Relaxed structures: P63/mmc Ti2AlC(0001) on F-43m ZnS(110)

10 cells of Ti2AlC(0001) on 4 of ZnS(110), with [1-100] along [001]; the film is strained by +1.6% and −0.5% in the plane and −0.3% along its normal. The learned potential PET-MAD placed the film on the substrate, for up to three pairs of terminations. DFT then relaxed up to 6 Å on each side of the interface, with the rest of the substrate held and the rest of the film rigid, and the same atoms of each slab alone.

The interface (20 Al, 20 C, 40 S, 40 Ti and 40 Zn atoms), relaxed in r2SCAN+rVV10:
160
Lattice="0 5.3705 0 -15.19 0 0 0 0 44.8" pbc="T T F"
S -11.394 4.121 7.049
S -7.597 4.121 7.049
S -3.799 4.121 7.049
S -0.002 4.121 7.049
Zn -13.294 3.067 7.614
Zn -9.497 3.067 7.614
Zn -5.699 3.067 7.614
Zn -1.902 3.067 7.614
Zn -15.188 5.366 8.989
Zn -11.391 5.366 8.989
Zn -7.593 5.366 8.989
Zn -3.796 5.366 8.989
S -13.29 1.343 9.091
S -9.493 1.343 9.091
S -5.695 1.343 9.091
S -1.898 1.343 9.091
S -11.391 4.047 10.948
S -7.594 4.047 10.948
S -3.796 4.047 10.948
S 0.001 4.047 10.948
Zn -13.29 2.696 10.997
Zn -9.493 2.696 10.997
Zn -5.695 2.696 10.997
Zn -1.898 2.696 10.997
Zn -11.393 0 12.868
Zn -7.595 0 12.868
Zn -3.798 0 12.868
Zn 0 0 12.868
S -13.291 1.343 12.868
S -9.494 1.343 12.868
S -5.696 1.343 12.868
S -1.899 1.343 12.868
Zn -13.291 2.685 14.767
Zn -9.494 2.685 14.767
Zn -5.696 2.685 14.767
Zn -1.899 2.685 14.767
S -11.393 4.028 14.767
S -7.595 4.028 14.767
S -3.798 4.028 14.767
S 0 4.028 14.767
Zn -11.393 0 16.665
Zn -7.595 0 16.665
Zn -3.798 0 16.665
Zn 0 0 16.665
S -13.291 1.343 16.665
S -9.494 1.343 16.665
S -5.696 1.343 16.665
S -1.899 1.343 16.665
Zn -13.291 2.685 18.564
Zn -9.494 2.685 18.564
Zn -5.696 2.685 18.564
Zn -1.899 2.685 18.564
S -11.393 4.028 18.564
S -7.595 4.028 18.564
S -3.798 4.028 18.564
S 0 4.028 18.564
Zn -11.399 0.027 20.417
Zn -7.588 0.028 20.417
Zn -3.799 0.047 20.426
Zn 0.001 0.046 20.426
S -9.494 1.319 20.454
S -13.285 1.355 20.486
S -5.703 1.356 20.487
S -1.899 1.387 20.541
S -11.354 3.963 22.213
S -7.635 3.964 22.214
S -15.115 4.051 22.277
S -3.872 4.054 22.279
Zn -13.252 2.648 22.433
Zn -9.494 2.573 22.396
Zn -5.736 2.651 22.433
Zn -1.899 2.825 22.416
Zn -11.179 4.585 24.374
Zn -7.813 4.585 24.375
Zn -15.024 4.952 24.388
Zn -3.955 4.963 24.388
S -9.497 1.701 24.596
S -12.975 1.79 24.623
S -6.016 1.796 24.624
S -1.901 2.459 24.733
Ti -11.041 0.833 26.398
Ti -7.957 0.833 26.399
Ti -9.499 3.473 26.412
Ti -14.076 0.753 26.515
Ti -4.923 0.752 26.516
Ti -1.905 0.758 26.509
Ti -12.597 3.463 26.465
Ti -6.403 3.463 26.467
Ti -3.388 3.471 26.516
Ti -0.422 3.473 26.517
C -11.033 2.601 27.547
C -7.966 2.6 27.547
C -9.499 5.287 27.523
C -14.073 2.561 27.617
C -4.926 2.56 27.618
C -12.543 5.272 27.581
C -6.456 5.272 27.582
C -1.905 2.547 27.688
C -3.407 5.242 27.671
C -0.402 5.243 27.67
Ti -12.527 1.682 28.743
Ti -9.5 1.687 28.695
Ti -6.473 1.682 28.744
Ti -11.009 4.388 28.699
Ti -7.99 4.388 28.7
Ti -3.432 1.661 28.785
Ti -0.377 1.661 28.784
Ti -1.905 4.348 28.796
Ti -14.049 4.354 28.765
Ti -4.95 4.354 28.766
Al -14.057 0.764 31.01
Al -11.019 0.764 31.01
Al -7.981 0.764 31.01
Al -4.943 0.764 31.01
Al -1.905 0.764 31.01
Al -12.538 3.449 31.01
Al -9.5 3.449 31.01
Al -6.462 3.449 31.01
Al -3.424 3.449 31.01
Al -0.386 3.449 31.01
Ti -12.537 1.664 33.255
Ti -9.499 1.664 33.255
Ti -6.461 1.664 33.255
Ti -3.423 1.664 33.255
Ti -0.385 1.664 33.255
Ti -14.056 4.349 33.255
Ti -11.018 4.349 33.255
Ti -7.98 4.349 33.255
Ti -4.942 4.349 33.255
Ti -1.904 4.349 33.255
C -14.056 2.561 34.397
C -11.018 2.561 34.397
C -7.98 2.561 34.397
C -4.942 2.561 34.397
C -1.904 2.561 34.397
C -12.537 5.246 34.397
C -9.499 5.246 34.397
C -6.461 5.246 34.397
C -3.423 5.246 34.397
C -0.385 5.246 34.397
Ti -14.056 0.772 35.555
Ti -11.018 0.772 35.555
Ti -7.98 0.772 35.555
Ti -4.942 0.772 35.555
Ti -1.904 0.772 35.555
Ti -12.537 3.458 35.555
Ti -9.499 3.458 35.555
Ti -6.461 3.458 35.555
Ti -3.423 3.458 35.555
Ti -0.385 3.458 35.555
Al -12.532 1.677 37.782
Al -9.494 1.677 37.782
Al -6.456 1.677 37.782
Al -3.418 1.677 37.782
Al -0.38 1.677 37.782
Al -14.051 4.363 37.782
Al -11.013 4.363 37.782
Al -7.975 4.363 37.782
Al -4.937 4.363 37.782
Al -1.899 4.363 37.782

The strained slab of P63/mmc Ti2AlC(0001) alone (20 Al, 20 C and 40 Ti atoms), relaxed in r2SCAN+rVV10:
80
Lattice="0 5.3705 0 -15.19 0 0 0 0 25.6" pbc="T T F"
Ti -14.058 0.804 7.141
Ti -11.02 0.804 7.141
Ti -7.982 0.804 7.141
Ti -4.944 0.804 7.141
Ti -1.906 0.804 7.141
Ti -12.539 3.489 7.141
Ti -9.501 3.489 7.141
Ti -6.463 3.489 7.141
Ti -3.425 3.489 7.141
Ti -0.387 3.489 7.141
C -14.058 2.59 8.254
C -11.02 2.59 8.254
C -7.982 2.59 8.254
C -4.944 2.59 8.254
C -1.906 2.59 8.254
C -12.539 5.276 8.254
C -9.501 5.276 8.254
C -6.463 5.276 8.254
C -3.425 5.276 8.254
C -0.387 5.276 8.254
Ti -12.539 1.694 9.422
Ti -9.501 1.694 9.422
Ti -6.463 1.694 9.422
Ti -3.425 1.694 9.422
Ti -0.387 1.694 9.422
Ti -14.058 4.379 9.422
Ti -11.02 4.379 9.422
Ti -7.982 4.379 9.422
Ti -4.944 4.379 9.422
Ti -1.906 4.379 9.422
Al -14.058 0.78 11.685
Al -11.02 0.78 11.685
Al -7.982 0.78 11.685
Al -4.944 0.78 11.685
Al -1.906 0.78 11.685
Al -12.539 3.466 11.685
Al -9.501 3.466 11.685
Al -6.463 3.466 11.685
Al -3.425 3.466 11.685
Al -0.387 3.466 11.685
Ti -12.538 1.681 13.929
Ti -9.5 1.681 13.929
Ti -6.462 1.681 13.929
Ti -3.424 1.681 13.929
Ti -0.386 1.681 13.929
Ti -14.057 4.366 13.929
Ti -11.019 4.366 13.929
Ti -7.981 4.366 13.929
Ti -4.943 4.366 13.929
Ti -1.905 4.366 13.929
C -14.057 2.577 15.071
C -11.019 2.577 15.071
C -7.981 2.577 15.071
C -4.943 2.577 15.071
C -1.905 2.577 15.071
C -12.538 5.263 15.071
C -9.5 5.263 15.071
C -6.462 5.263 15.071
C -3.424 5.263 15.071
C -0.386 5.263 15.071
Ti -14.057 0.789 16.23
Ti -11.019 0.789 16.23
Ti -7.981 0.789 16.23
Ti -4.943 0.789 16.23
Ti -1.905 0.789 16.23
Ti -12.538 3.474 16.23
Ti -9.5 3.474 16.23
Ti -6.462 3.474 16.23
Ti -3.424 3.474 16.23
Ti -0.386 3.474 16.23
Al -12.534 1.694 18.456
Al -9.496 1.694 18.456
Al -6.458 1.694 18.456
Al -3.42 1.694 18.456
Al -0.382 1.694 18.456
Al -14.053 4.379 18.456
Al -11.015 4.379 18.456
Al -7.977 4.379 18.456
Al -4.939 4.379 18.456
Al -1.901 4.379 18.456
